Relaxed structures from a DFT study of interstitial H near the interface of amorphous HfO2 on amorphous InGaZn4O7

They can include metastable forms and reference structures, such as a clean host or a free molecule. Learned potentials proposed many of the starting structures, and made any amorphous part.

A periodic cell (Ga11HHf40In11O157Zn44, charge -1), relaxed in r2SCAN:
264
Lattice="11 0 0 0 11 0 0 0 26.5684" pbc="T T T"
O 4.396 8.589 0.129
O 10.946 7.103 0.557
O 2.945 6.456 0.664
In 1.455 2.517 0.839
O 6.769 8.95 0.917
O 9.71 9.481 0.879
Zn 0.13 10.786 1.047
Zn 7.342 7.092 1.112
O 6.169 5.54 1.303
Zn 5.895 1.771 1.437
Zn 2.86 8.354 1.45
O 1.873 9.965 1.356
O 1.27 4.473 1.481
O 5.165 10.957 1.515
In 7.982 10.492 1.598
O 10.845 1.565 2.016
Zn 4.428 6.007 1.976
Zn 3.312 0.05 2.126
Zn 10.162 7.917 2.184
O 7.796 1.433 2.301
O 2.616 1.849 2.458
Zn 5.525 9.118 2.505
O 5.385 3.241 2.55
O 8.894 4.128 2.645
Zn 6.917 4.356 2.683
Ga 9.289 2.365 2.767
O 8.416 7.255 2.774
O 4.212 7.794 2.867
Zn 1.466 5.18 3.223
O 3.449 5.403 3.587
O 0.106 6.524 3.636
O 7.024 9.95 3.57
Zn 0.975 1.844 3.706
In 3.732 3.205 3.727
O 10.241 9.188 3.904
O 3.951 10.598 3.993
In 9.034 5.712 4.108
Zn 5.759 0.21 4.388
O 1.715 3.518 4.429
O 9.949 1.9 4.503
O 2.165 8.386 4.516
Zn 8.198 8.715 4.466
O 7.087 4.889 4.592
Ga 3.568 7.028 4.617
Zn 10.131 10.963 4.705
Ga 0.392 7.968 4.765
O 5.04 2.058 5.002
O 1.239 0.312 5.079
Ga 2.711 10.045 5.164
Zn 6.388 3.357 5.456
O 8.254 7.212 5.653
O 5.035 7.395 5.672
O 10.036 4.98 5.842
Zn 1.036 4.694 5.902
Zn 9.563 3.085 6.119
O 2.373 6.122 6.139
Zn 6.5 6.151 6.073
O 8.857 10.42 6.066
O 5.974 10.83 6.382
Ga 1.178 1.384 6.631
O 0.088 7.978 6.573
Zn 4.667 1.323 6.742
O 7.766 2.43 6.711
O 5.366 4.497 6.809
Zn 5.287 8.95 6.813
Ga 7.649 0.517 6.924
O 0.45 3.025 6.928
O 3.236 9.465 6.875
O 2.852 1.084 7.339
In 9.414 6.619 7.316
Zn 10.17 9.618 7.319
Zn 3.728 5.329 7.379
Zn 2.013 7.701 7.526
O 0.082 0.341 7.698
O 7.569 5.574 7.951
In 6.551 3.705 8.411
O 6.262 8.352 8.393
O 5.236 2.044 8.467
Ga 2.651 10.457 8.474
O 2.716 4.087 8.641
O 7.67 0.31 8.738
Zn 0.745 4.038 8.716
O 10.58 5.616 8.695
O 3.516 6.914 8.654
O 9.313 8.483 8.69
O 1.439 9.098 8.881
Zn 3.322 2.362 9.168
Ga 0.257 1.03 9.416
Zn 5.705 0.586 9.606
In 6.738 6.499 9.627
Zn 4.528 8.296 9.63
O 4.187 10.252 9.603
O 2.058 0.815 9.786
O 10.791 2.721 9.816
In 7.602 9.405 9.793
O 5.299 4.96 10.047
H 1.357 5.498 10.202
In 10.792 9.041 10.208
In 3.166 5.554 10.341
O 10.091 0.021 10.369
Zn 8.242 1.401 10.432
O 7.369 3.188 10.402
Ga 10.421 5.95 10.484
O 8.482 6.156 10.854
O 6.182 8.066 10.908
O 4.066 2.154 11.018
O 6.85 0.099 11.092
O 0.244 7.382 11.285
Zn 5.546 3.434 11.351
In 3.36 0.045 11.524
O 3.684 7.361 11.517
O 8.857 9.017 11.481
Zn 8.468 4.332 11.616
Zn 10.805 2.692 11.765
O 10.474 4.62 11.794
Zn 1.972 8.078 12.047
O 1.602 9.975 11.994
Zn 9.465 10.707 12.246
O 9.11 1.67 12.287
O 2.524 4.692 12.299
Zn 2.799 2.713 12.454
Zn 8.297 7.445 12.466
Ga 5.132 8.001 12.542
O 4.746 9.814 12.631
Zn 6.432 10.806 12.943
O 1.044 1.929 13.006
Zn 0.756 5.417 13.071
O 5.212 3.963 13.234
O 3.773 1.025 13.446
O 6.509 7.028 13.376
O 8.232 4.142 13.558
O 1.475 7.166 13.709
Zn 1.069 10.915 13.708
O 6.615 1.597 13.859
Ga 8.316 2.314 13.868
Zn 3.588 4.971 13.894
Zn 6.54 5.121 13.934
O 9.462 6.754 13.91
O 10.218 10.005 13.876
Zn 10.774 8.127 14.212
O 7.167 9.58 14.289
O 2.98 3.158 14.546
O 4.5 8.142 14.64
Zn 4.092 10.291 14.566
Hf 4.866 2.221 14.723
O 10.988 4.35 14.659
O 2.23 9.77 14.922
Hf 1.122 2.713 15.028
O 9.359 1.57 15.194
Hf 9.298 5.303 15.309
Hf 2.573 7.731 15.386
Hf 8.752 10.333 15.368
Hf 6.513 7.851 15.488
O 0.98 0.864 15.611
O 3.074 5.769 15.561
O 7.263 5.911 15.603
O 4.781 0.661 16.03
O 5.102 3.773 16.088
O 0.623 7.956 16.088
O 8.448 8.379 16.142
O 8.214 3.793 16.236
O 7.559 0.472 16.553
O 10.251 10.019 16.626
O 1.796 3.319 16.874
Hf 1.317 10.271 16.863
O 5.393 6.553 17.029
O 5.839 9.095 16.967
O 9.816 6.036 17.124
Hf 8.756 2.092 17.213
Hf 3.377 4.607 17.215
O 2.887 8.724 17.197
Hf 6.607 4.722 17.37
Hf 10.09 8.04 17.429
Hf 5.861 0.044 17.67
O 1.947 0.68 18.096
O 10.251 3.511 18.083
Hf 4.472 7.9 18.183
O 10.15 1.026 18.311
O 7.25 2.835 18.325
O 3.002 6.207 18.409
Hf 0.902 2.28 18.541
O 4.91 4.25 18.549
O 0.341 9.355 18.631
O 7.691 5.807 18.761
O 8.766 8.631 18.928
O 7.483 0.232 19.026
O 4.739 9.851 18.969
O 5.089 1.465 19.216
Hf 9.578 5.107 19.194
O 2.334 3.772 19.255
O 0.298 6.802 19.352
Hf 9.356 10.579 19.569
O 5.626 7.397 19.839
Hf 4.199 3.197 20.122
Hf 1.841 5.639 20.141
Hf 7.211 1.959 20.305
Hf 7.661 7.652 20.295
O 8.648 3.614 20.384
Hf 1.058 8.734 20.372
O 0.631 1.966 20.54
O 2.392 10.275 20.579
Hf 4.355 10.932 20.564
O 2.724 7.54 20.702
O 8.98 1.095 20.847
O 10.942 4.637 20.755
O 8.981 6.376 20.959
O 5.912 3.374 21.131
O 10.876 10.308 21.052
O 3.34 1.627 21.21
O 3.589 4.971 21.232
O 8.351 9.489 21.293
O 6.163 0.491 21.434
Hf 10.004 2.717 21.58
Hf 4.694 7.333 21.68
Hf 1.583 0.681 21.861
O 4.713 9.407 21.897
O 10.963 7.95 22.068
O 6.713 7.953 22.163
O 1.403 5.886 22.345
Hf 10.216 5.87 22.496
O 5.771 5.848 22.646
O 7.879 2.508 22.686
Hf 6.604 10.008 22.711
O 1.737 3.199 22.947
Hf 9.897 9.836 22.856
O 10.831 1.114 22.954
Hf 6.556 4.032 22.99
O 1.617 9.7 23.036
O 10.309 3.909 23.218
Hf 2.952 4.625 23.17
O 3.588 7.253 23.384
O 8.289 5.451 23.466
Hf 1.56 7.681 23.453
O 4.634 3.446 23.637
O 8.289 10.852 23.566
O 2.348 0.955 23.813
O 8.852 8.225 23.776
Hf 7.111 7.048 24.098
O 5.734 0.567 24.232
Hf 0.542 2.43 24.49
O 10.971 6.699 24.487
O 6.077 8.866 24.506
Hf 7.764 1.472 24.662
O 10.763 9.668 24.766
Hf 4.066 1.847 24.856
Zn 9.146 4.105 24.917
O 2.465 5.638 24.873
O 7.186 3.543 24.989
O 9.548 2.065 25.122
Hf 1.836 10.394 25.052
O 5.6 6.08 25.251
O 2.138 8.366 25.287
Hf 3.911 7.123 25.486
O 2.406 2.893 25.578
Hf 9.851 8.078 25.649
O 10.996 4.076 25.749
O 3.675 10.995 25.764
O 8.185 6.987 25.915
O 0.812 0.876 26.057
Hf 5.569 10.153 26.064
O 7.295 0.355 26.319
Zn 5.904 4.369 26.276
O 5.11 2.569 26.377
Hf 1.088 5.634 26.408

A periodic cell (Ga11HHf40In11O157Zn44, charge +1), relaxed in r2SCAN:
264
Lattice="11 0 0 0 11 0 0 0 26.5684" pbc="T T T"
O 4.387 8.608 0.128
O 2.949 6.464 0.648
O 10.948 7.119 0.557
In 1.491 2.511 0.84
O 6.771 8.968 0.914
O 9.711 9.5 0.876
Zn 7.338 7.108 1.117
Zn 0.152 10.787 1.052
O 6.173 5.55 1.321
Zn 5.9 1.79 1.43
Zn 2.856 8.364 1.436
O 1.291 4.47 1.47
O 1.86 9.964 1.477
O 5.173 10.973 1.537
In 7.984 10.512 1.59
O 10.861 1.574 2.022
Zn 4.42 6.012 1.965
Zn 3.326 0.049 2.155
Zn 10.16 7.935 2.176
O 7.798 1.438 2.331
O 2.634 1.856 2.471
Zn 5.542 9.13 2.509
O 5.402 3.241 2.582
O 8.905 4.12 2.672
Zn 6.931 4.359 2.687
Ga 9.303 2.356 2.779
O 8.424 7.258 2.783
O 4.23 7.8 2.866
Zn 1.466 5.165 3.214
O 3.442 5.417 3.608
O 7.045 9.95 3.584
Zn 0.989 1.832 3.696
In 3.738 3.213 3.736
O 0.117 6.5 3.653
O 10.259 9.175 3.902
O 3.989 10.59 4.019
In 9.046 5.711 4.107
Zn 5.795 0.243 4.365
O 9.965 1.878 4.527
O 1.721 3.507 4.457
Zn 8.219 8.705 4.471
O 7.099 4.873 4.617
Ga 3.611 7.05 4.589
O 2.188 8.36 4.562
Zn 10.143 10.936 4.734
Ga 0.404 7.959 4.753
O 5.041 2.064 5.026
O 1.262 0.297 5.083
Ga 2.734 10.033 5.167
Zn 6.379 3.358 5.466
O 8.255 7.195 5.668
O 5.038 7.377 5.703
Zn 1.046 4.715 5.899
O 10.047 4.968 5.855
Zn 9.564 3.079 6.1
Zn 6.52 6.143 6.065
O 8.912 10.345 6.114
O 2.377 6.108 6.267
O 6.015 10.841 6.382
Ga 1.185 1.405 6.59
O 0.092 7.938 6.561
Zn 4.673 1.298 6.746
O 7.779 2.406 6.738
Zn 5.357 8.984 6.717
Ga 7.713 0.479 6.921
O 5.373 4.526 6.879
O 3.283 9.48 6.885
O 0.473 3.045 6.962
In 9.464 6.594 7.299
O 2.842 1.134 7.355
Zn 10.271 9.574 7.419
Zn 3.724 5.33 7.456
O 10.995 0.438 7.648
Zn 1.959 7.689 7.558
O 7.668 5.506 7.996
O 6.325 8.319 8.326
In 6.607 3.639 8.399
Ga 2.658 10.479 8.44
O 5.226 2.022 8.483
O 7.717 0.239 8.738
Zn 0.708 3.992 8.7
O 10.7 5.633 8.728
O 9.421 8.399 8.782
O 1.329 9.208 8.765
O 2.66 4.181 8.87
O 3.451 6.939 8.856
Zn 3.33 2.38 9.194
Ga 0.264 1.065 9.337
Zn 4.631 8.365 9.449
Zn 5.734 0.515 9.542
In 6.732 6.448 9.59
O 4.171 10.25 9.579
O 2.05 0.81 9.784
In 7.683 9.313 9.751
O 10.899 2.729 10.005
O 5.365 4.884 10.028
O 7.393 3.087 10.395
In 3.327 5.526 10.447
Ga 10.23 6.169 10.394
In 10.972 9.16 10.432
O 10.172 0.145 10.497
Zn 8.201 1.277 10.47
O 6.063 7.988 10.846
O 8.417 6.134 10.897
O 4.055 2.132 11.043
H 10.916 3.952 11.059
O 0.514 7.252 11.079
O 6.811 10.962 11.058
Zn 5.583 3.356 11.373
O 8.963 8.88 11.427
In 3.33 0.022 11.517
Zn 8.464 4.232 11.577
O 10.463 4.654 11.591
Zn 10.673 1.757 11.805
O 1.616 9.808 11.899
O 2.259 4.631 12.052
O 3.749 6.89 12.106
Zn 2.098 7.96 12.165
O 8.889 1.47 12.412
Zn 2.708 2.713 12.367
Zn 8.326 7.414 12.549
Zn 8.9 10.439 12.539
Ga 5.201 7.972 12.571
O 4.679 9.731 12.579
Zn 6.189 10.989 12.919
O 1.086 1.72 13.001
Zn 0.602 5.442 13.083
O 5.119 4.072 13.153
O 3.793 0.931 13.449
O 8.208 4.115 13.495
O 6.595 7.113 13.462
Zn 3.471 5.152 13.607
Zn 1.046 10.787 13.731
O 6.492 1.746 13.835
O 9.588 6.626 13.828
O 1.435 7.115 13.766
Zn 6.504 5.115 13.895
O 7.476 9.905 13.917
O 10.271 9.916 13.895
Ga 8.244 2.306 13.993
O 2.903 3.204 14.35
Zn 10.769 8.081 14.353
O 10.926 4.246 14.578
Zn 4.068 10.271 14.623
Hf 4.756 2.276 14.72
O 4.561 8.227 14.747
O 2.198 9.699 14.9
Hf 1.104 2.658 14.995
O 9.394 1.533 15.223
Hf 9.26 5.215 15.285
O 3.125 5.749 15.447
Hf 2.591 7.701 15.441
Hf 8.803 10.302 15.419
O 1.013 0.831 15.649
O 7.229 5.823 15.593
Hf 6.451 7.741 15.624
O 4.746 0.703 16.043
O 8.4 8.357 16.042
O 8.169 3.673 16.147
O 5.048 3.78 16.074
O 0.67 7.835 16.167
O 7.536 0.449 16.517
O 10.311 9.909 16.669
O 1.82 3.301 16.792
Hf 1.349 10.263 16.921
O 9.746 5.989 17.047
O 5.394 6.595 17.035
O 5.878 9.118 17.024
Hf 3.356 4.64 17.153
O 2.925 8.792 17.192
Hf 8.738 2.041 17.252
Hf 6.602 4.676 17.377
Hf 10.161 7.948 17.513
Hf 5.845 0.085 17.668
O 1.968 0.691 18.134
O 10.225 3.484 18.051
Hf 4.464 7.951 18.228
O 10.186 0.985 18.289
O 7.253 2.893 18.33
O 2.97 6.264 18.323
Hf 0.905 2.294 18.513
O 4.885 4.305 18.51
O 7.678 5.808 18.712
O 0.439 9.275 18.688
O 8.767 8.663 18.901
O 7.517 0.339 18.981
O 4.727 9.905 18.99
O 5.11 1.517 19.216
O 2.305 3.832 19.184
Hf 9.559 5.103 19.163
O 0.164 6.67 19.157
Hf 9.343 10.603 19.591
O 5.629 7.426 19.846
Hf 4.188 3.269 20.097
Hf 1.793 5.68 20.078
Hf 7.206 2.017 20.333
Hf 7.661 7.699 20.294
O 8.638 3.646 20.395
O 0.621 2.031 20.514
Hf 1.136 8.888 20.48
Hf 4.381 0.02 20.58
O 2.726 7.574 20.626
O 2.417 10.397 20.626
O 8.977 1.139 20.849
O 10.925 4.673 20.756
O 8.956 6.399 20.934
O 5.894 3.447 21.113
O 10.866 10.399 21.064
O 3.354 1.724 21.196
O 3.523 4.979 21.205
O 8.347 9.524 21.276
O 6.183 0.536 21.443
Hf 10 2.762 21.582
Hf 4.689 7.39 21.692
Hf 1.589 0.818 21.878
O 4.719 9.46 21.891
O 10.952 7.974 22.043
O 6.711 7.988 22.166
O 1.384 5.921 22.318
Hf 10.185 5.904 22.476
O 5.727 5.894 22.648
O 7.835 2.547 22.678
Hf 6.604 10.036 22.723
O 1.679 3.167 22.91
Hf 9.906 9.884 22.873
O 10.825 1.158 22.976
Hf 6.518 4.079 22.989
O 1.571 9.707 22.996
Hf 2.886 4.617 23.139
O 10.277 3.952 23.226
O 8.256 5.494 23.448
O 3.562 7.328 23.372
Hf 1.525 7.686 23.474
O 4.593 3.481 23.628
O 8.287 10.898 23.56
O 2.412 0.955 23.787
O 8.838 8.277 23.784
Hf 7.103 7.087 24.109
O 5.716 0.604 24.241
Hf 0.486 2.477 24.521
O 10.939 6.725 24.482
O 6.063 8.905 24.508
Hf 7.738 1.511 24.66
O 2.428 5.686 24.83
O 10.763 9.7 24.769
Hf 4.064 1.877 24.864
Zn 9.107 4.163 24.918
O 7.159 3.58 24.984
Hf 1.836 10.425 25.009
O 9.519 2.103 25.141
O 5.593 6.116 25.258
O 2.127 8.41 25.292
O 2.371 2.936 25.549
Hf 3.901 7.154 25.468
O 10.953 4.124 25.75
Hf 9.841 8.107 25.654
O 3.654 0.031 25.799
O 8.182 7.005 25.917
O 0.816 0.891 26.051
Hf 5.551 10.182 26.076
O 7.271 0.399 26.328
Zn 5.893 4.403 26.282
O 5.083 2.612 26.397
Hf 1.082 5.647 26.406

A periodic cell (Ga11HHf40In11O157Zn44, charge +1), relaxed in r2SCAN:
264
Lattice="11 0 0 0 11 0 0 0 26.5684" pbc="T T T"
O 4.384 8.617 0.146
O 10.947 7.109 0.545
O 2.952 6.473 0.665
In 1.481 2.497 0.852
O 6.783 8.967 0.903
O 9.724 9.491 0.862
Zn 7.348 7.107 1.11
Zn 0.17 10.771 1.058
O 6.189 5.545 1.312
Zn 5.922 1.787 1.41
O 1.293 4.461 1.478
Zn 2.861 8.36 1.457
O 1.864 9.954 1.527
O 5.178 10.976 1.523
In 8 10.511 1.572
O 10.878 1.557 2.029
Zn 4.441 6.015 1.956
Zn 3.339 0.05 2.16
Zn 10.184 7.928 2.168
O 7.818 1.433 2.318
O 2.647 1.852 2.477
Zn 5.553 9.143 2.498
O 5.434 3.228 2.578
O 8.932 4.118 2.659
Zn 6.957 4.359 2.675
Ga 9.321 2.352 2.769
O 8.445 7.25 2.778
O 4.262 7.798 2.87
Zn 1.503 5.172 3.213
O 3.481 5.415 3.606
O 0.144 6.507 3.643
O 7.072 9.947 3.572
Zn 1.009 1.835 3.717
In 3.765 3.206 3.725
O 10.277 9.173 3.902
O 4.028 10.581 4.01
In 9.086 5.698 4.103
Zn 5.828 0.244 4.365
O 1.752 3.519 4.439
Zn 8.23 8.663 4.419
O 9.986 1.877 4.513
O 7.135 4.875 4.603
Ga 3.654 7.052 4.582
O 2.219 8.354 4.567
Zn 10.157 10.938 4.708
Ga 0.431 7.961 4.75
O 5.062 2.061 5.03
O 1.3 0.295 5.095
Ga 2.769 10.031 5.157
Zn 6.407 3.358 5.447
O 8.309 7.192 5.667
O 5.078 7.38 5.71
Zn 1.081 4.686 5.898
O 10.088 4.96 5.855
Zn 9.6 3.067 6.094
Zn 6.572 6.148 6.054
O 8.942 10.408 6.122
O 2.407 6.097 6.242
O 6.052 10.843 6.376
Ga 1.221 1.349 6.64
O 0.13 7.942 6.563
O 7.809 2.427 6.73
Zn 5.42 8.987 6.718
Zn 4.714 1.294 6.76
Ga 7.725 0.51 6.939
O 0.496 2.992 6.924
O 5.434 4.527 6.859
O 3.33 9.492 6.873
In 9.524 6.572 7.31
O 2.892 1.137 7.409
Zn 3.769 5.3 7.379
Zn 10.242 9.569 7.363
Zn 2.039 7.682 7.509
O 0.161 0.296 7.729
O 7.722 5.512 7.995
O 6.428 8.35 8.34
In 6.662 3.646 8.39
Ga 2.697 10.46 8.448
O 5.292 2.03 8.48
Zn 0.724 3.89 8.69
O 10.752 5.566 8.729
O 7.74 0.285 8.755
O 2.695 4.151 8.828
O 3.579 6.922 8.767
O 9.46 8.39 8.757
O 1.514 9.077 8.84
Zn 3.378 2.355 9.199
Zn 4.708 8.376 9.398
Ga 0.282 0.942 9.455
In 6.837 6.461 9.604
O 4.239 10.249 9.565
Zn 5.753 0.585 9.662
O 2.085 0.77 9.848
O 10.758 2.629 9.833
In 7.756 9.362 9.768
O 5.458 4.874 10.019
In 3.465 5.535 10.324
In -0.001 8.96 10.312
Zn 8.285 1.334 10.427
O 7.439 3.111 10.4
O 10.138 10.9 10.407
Ga 10.343 5.918 10.455
O 8.514 6.085 10.92
O 6.023 7.92 10.853
O 4.186 2.018 11.009
O 0.562 7.123 11.083
O 6.921 10.962 11.103
Zn 5.639 3.324 11.359
O 8.943 8.853 11.487
In 3.348 10.894 11.493
Zn 8.475 4.243 11.637
H 1.427 4.47 11.654
Zn 10.731 2.57 11.785
O 2.394 4.404 11.811
O 10.623 4.572 11.756
O 1.599 9.74 11.921
O 3.698 6.75 12.142
Zn 2.066 7.889 12.196
Zn 9.386 10.614 12.243
O 9.064 1.598 12.316
Zn 2.82 2.479 12.393
Zn 8.297 7.406 12.565
Ga 5.153 7.882 12.574
O 4.708 9.675 12.569
Zn 6.358 10.763 12.946
O 1.022 1.799 12.95
O 5.124 4.016 13.131
Zn 0.177 5.647 13.304
O 3.711 0.889 13.443
O 6.558 7.008 13.423
O 8.188 4.102 13.541
Zn 3.474 5.114 13.601
Zn 1.045 10.845 13.684
O 6.518 1.621 13.789
O 1.357 7.115 13.808
Ga 8.255 2.273 13.901
O 9.542 6.671 13.94
O 10.188 9.985 13.871
Zn 6.479 5.07 13.956
O 2.92 3.217 14.302
O 7.154 9.576 14.276
Zn 10.738 8.19 14.422
Zn 4.052 10.222 14.605
Hf 4.783 2.229 14.686
O 10.846 4.246 14.706
O 4.497 8.178 14.715
O 2.15 9.682 14.883
Hf 1.108 2.689 14.964
O 9.307 1.517 15.206
O 3.066 5.728 15.419
Hf 8.721 10.319 15.378
Hf 9.211 5.242 15.455
Hf 2.563 7.69 15.473
Hf 6.481 7.84 15.547
O 1.002 0.852 15.573
O 7.221 5.875 15.622
O 4.724 0.677 16.01
O 5.051 3.749 16.031
O 8.454 8.332 16.119
O 8.136 3.719 16.227
O 0.634 7.872 16.2
O 7.489 0.457 16.514
O 10.264 9.968 16.584
O 1.812 3.301 16.772
Hf 1.311 10.296 16.884
O 5.339 6.578 17.016
O 5.846 9.107 17.008
Hf 3.343 4.632 17.129
O 9.773 6.026 17.191
O 2.888 8.805 17.203
Hf 8.681 2.031 17.265
Hf 6.55 4.704 17.402
Hf 10.092 8.041 17.508
Hf 5.813 0.078 17.668
O 1.938 0.726 18.077
O 10.2 3.505 18.067
Hf 4.446 7.925 18.215
O 10.151 1.012 18.273
O 2.934 6.25 18.284
O 7.213 2.891 18.357
Hf 0.876 2.32 18.51
O 4.844 4.271 18.498
O 7.628 5.794 18.746
O 0.3 9.428 18.658
O 8.711 8.687 18.913
O 7.508 0.348 18.965
O 4.731 9.881 18.981
O 5.062 1.491 19.203
O 2.286 3.821 19.183
Hf 9.503 5.091 19.213
O 0.282 6.898 19.332
Hf 9.352 10.611 19.582
O 5.617 7.424 19.84
Hf 4.152 3.23 20.096
Hf 1.814 5.686 20.084
Hf 7.183 1.995 20.342
Hf 7.635 7.711 20.314
O 8.618 3.641 20.406
Hf 1.051 8.773 20.383
O 0.613 2.002 20.51
O 2.752 7.577 20.594
O 2.374 10.321 20.552
Hf 4.331 10.974 20.562
O 10.925 4.681 20.725
O 8.971 1.132 20.847
O 8.959 6.414 20.926
O 5.862 3.422 21.108
O 10.861 10.35 21.064
O 3.309 1.675 21.189
O 3.535 4.99 21.182
O 8.329 9.526 21.282
O 6.146 0.513 21.422
Hf 10.005 2.742 21.579
Hf 4.666 7.391 21.68
Hf 1.562 0.715 21.845
O 4.679 9.453 21.905
O 10.931 7.994 22.067
O 6.685 7.997 22.171
O 1.383 5.952 22.305
Hf 10.193 5.906 22.476
O 5.715 5.887 22.638
O 7.815 2.527 22.663
Hf 6.56 10.049 22.737
O 10.821 1.162 22.946
Hf 9.86 9.869 22.855
O 1.707 3.264 22.961
Hf 6.518 4.075 22.974
O 1.637 9.723 22.999
Hf 2.932 4.687 23.143
O 10.275 3.951 23.202
O 8.25 5.495 23.427
O 3.54 7.28 23.363
Hf 1.512 7.715 23.472
O 4.602 3.486 23.63
O 8.261 10.891 23.563
O 2.35 0.999 23.782
O 8.812 8.272 23.786
Hf 7.087 7.077 24.104
O 5.707 0.587 24.228
Hf 0.524 2.473 24.497
O 10.933 6.717 24.469
O 6.026 8.885 24.513
Hf 7.74 1.517 24.656
O 10.774 9.664 24.727
Hf 4.048 1.888 24.854
Zn 9.123 4.152 24.904
O 2.438 5.681 24.864
O 7.171 3.587 24.968
Hf 1.833 10.434 24.998
O 9.528 2.097 25.104
O 5.578 6.112 25.255
O 2.135 8.416 25.29
Hf 3.894 7.166 25.477
O 2.384 2.915 25.589
Hf 9.837 8.093 25.643
O 10.966 4.109 25.739
O 3.649 0.03 25.774
O 8.18 6.987 25.907
O 0.807 0.874 26.051
Hf 5.545 10.184 26.07
O 7.268 0.403 26.322
Zn 5.898 4.402 26.268
O 5.104 2.603 26.374
Hf 1.085 5.629 26.416
